Relaxed crystal structures

Mg2(PO4)F (I41/amd), relaxed in r2SCAN+U:
{"group": "I4_1/amd", "origin": 2, "cell": {"a": 5.301, "c": 12.48}, "sites": [["Mg", "8c", 0, 0, 0], ["F", "4a", 0, 0.75, 0.125], ["P", "4b", 0, 0.25, 0.375], ["O", "16h", 0, 0.5083, 0.6936]]}
